Relaxed structures: I-42d CuGaTe2(110) on Cmc21 BaMgF4(010)

1 cell of CuGaTe2(110) on 2 of BaMgF4(010), with [1-1-1] along [10-1]; the film is strained by −3.2% and −3.7% in the plane and +2.9% along its normal. The learned potential PET-MAD placed the film on the substrate, for up to three pairs of terminations. DFT then relaxed up to 6 Å on each side of the interface, with the rest of the substrate held and the rest of the film rigid, and the same atoms of each slab alone.

The interface (12 Ba, 11 Cu, 48 F, 11 Ga, 12 Mg and 22 Te atoms), relaxed in r2SCAN+rVV10:
116
Lattice="4.1085 5.7646 0 -4.1085 5.7646 0 0 0 57.6" pbc="T T F"
F -2.054 4.315 6.659
F 2.054 4.315 6.659
F -2.054 7.196 7.035
F 2.054 7.196 7.035
Ba -0.003 2.891 7.523
Ba -0.003 8.656 7.523
Mg -2.054 5.606 8.1
Mg 2.055 5.606 8.1
F 0 5.572 8.271
F 0 11.337 8.271
F -2.055 3.886 9.181
F 2.054 3.886 9.181
F -2.054 6.726 9.733
F 2.054 6.726 9.733
F 0.001 2.664 10.562
F 0.001 8.429 10.562
Mg -2.053 8.455 10.704
Mg 2.055 8.455 10.704
Ba 0 5.752 11.532
Ba 0 11.516 11.532
F -2.054 4.199 11.89
F 2.054 4.199 11.89
F -2.054 7.279 12.259
F 2.054 7.279 12.259
F 0 4.397 13.781
F 0 10.162 13.781
F 0 1.317 14.149
F 0 7.081 14.149
Ba -2.054 8.634 14.507
Ba 2.054 8.634 14.507
Mg 0 5.569 15.334
Mg 0 11.334 15.334
F -2.054 5.54 15.458
F 2.054 5.54 15.458
F 0 3.819 16.263
F 0 9.584 16.263
F 0 0.937 16.898
F 0 6.702 16.898
F -2.054 8.422 17.704
F 2.054 8.422 17.704
Mg 0 2.687 17.828
Mg 0 8.452 17.828
Ba -2.054 5.752 18.654
Ba 2.054 5.752 18.654
F 0 4.199 19.013
F 0 9.963 19.013
F 0 1.515 19.381
F 0 7.279 19.381
F -2.054 4.397 20.903
F 2.054 4.397 20.903
F -2.054 7.081 21.271
F 2.054 7.081 21.271
Ba 0.005 2.88 21.612
Ba -0.004 8.627 21.638
Mg -2.083 5.572 22.463
Mg 2.083 5.573 22.481
F 0.008 5.593 22.643
F -0.005 11.275 22.558
F -1.993 3.793 23.367
F 2.002 3.781 23.355
F -2.146 6.745 24.013
F 2.143 6.717 24.104
F 0.026 8.337 24.731
F -0.018 2.737 24.987
Mg -1.986 8.496 25.01
Mg 2.009 8.484 25.004
Ba -0.027 5.67 25.552
Ba 0.044 0.2 25.936
F 2.163 4.402 25.926
F -2.163 4.338 25.977
F -1.884 7.271 26.516
F 1.91 7.34 26.764
Te 0.032 3.677 28.496
Te -0.158 9.399 28.649
Ga 2.043 8.085 28.747
Cu -2.184 8.051 29.19
Cu 0.043 4.753 30.787
Te 1.934 6.44 30.821
Te -1.986 6.29 30.88
Ga -0.072 10.685 30.908
Te -0.067 3.489 32.981
Ga -2.081 7.742 33.046
Cu 2.018 7.75 33.017
Te 0.006 9.264 33.097
Ga -0.027 4.878 35.219
Te 2.08 6.377 35.175
Cu -0.027 10.621 35.217
Te -2.135 6.378 35.261
Te 0.025 3.494 37.445
Cu -2.081 7.74 37.402
Ga 2.028 7.759 37.403
Te -0.079 9.261 37.36
Te -2.028 6.377 39.544
Cu -0.027 4.856 39.586
Te 1.974 6.378 39.63
Ga -0.027 10.643 39.588
Te -0.079 3.496 41.729
Cu 2.028 7.74 41.771
Ga -2.081 7.759 41.772
Te 0.025 9.259 41.814
Te 2.08 6.377 43.913
Ga -0.027 4.878 43.957
Te -2.135 6.378 43.999
Cu -0.027 10.621 43.955
Cu -2.075 7.762 46.115
Ga 2.006 7.752 46.128
Te -0.072 9.295 46.101
Te 0.005 3.5 46.227
Te -1.921 6.377 48.238
Te 1.938 6.343 48.317
Ga 0.028 10.72 48.323
Cu 0.008 4.621 48.575
Ga -2.231 8.344 49.897
Cu 2.09 8.289 49.85
Te -0.016 9.466 50.607
Te -0.11 3.651 50.955

The strained slab of I-42d CuGaTe2(110) alone (11 Cu, 11 Ga and 22 Te atoms), relaxed in r2SCAN+rVV10:
44
Lattice="4.1085 5.7646 0 -4.1085 5.7646 0 0 0 35.84" pbc="T T F"
Te 0.069 3.649 6.551
Te -0.032 9.47 6.908
Ga 2.188 8.354 7.616
Cu -2.134 8.303 7.652
Cu -0.055 4.655 8.911
Te -1.987 6.368 9.189
Ga -0.073 10.738 9.188
Te 1.868 6.392 9.277
Te -0.045 3.526 11.272
Ga -2.045 7.778 11.385
Cu 2.034 7.79 11.392
Te 0.032 9.319 11.408
Te 2.091 6.402 13.508
Ga -0.016 4.903 13.552
Te -2.124 6.402 13.595
Cu -0.016 10.645 13.551
Cu -2.07 7.764 15.736
Ga 2.039 7.784 15.736
Te -0.068 9.285 15.694
Te 0.036 3.519 15.779
Cu -0.016 4.881 17.919
Te -2.017 6.402 17.877
Ga -0.016 10.667 17.921
Te 1.985 6.402 17.963
Te -0.068 3.521 20.063
Ga -2.07 7.784 20.105
Cu 2.039 7.764 20.105
Te 0.036 9.283 20.148
Te 2.091 6.402 22.246
Ga -0.016 4.903 22.29
Te -2.124 6.402 22.333
Cu -0.016 10.645 22.289
Cu -2.064 7.786 24.448
Te -0.061 9.319 24.434
Ga 2.017 7.777 24.461
Te 0.016 3.524 24.56
Te -1.91 6.401 26.571
Te 1.949 6.367 26.651
Ga 0.039 10.745 26.656
Cu 0.019 4.646 26.909
Cu 2.101 8.313 28.184
Ga -2.22 8.369 28.23
Te -0.006 9.49 28.941
Te -0.099 3.675 29.289
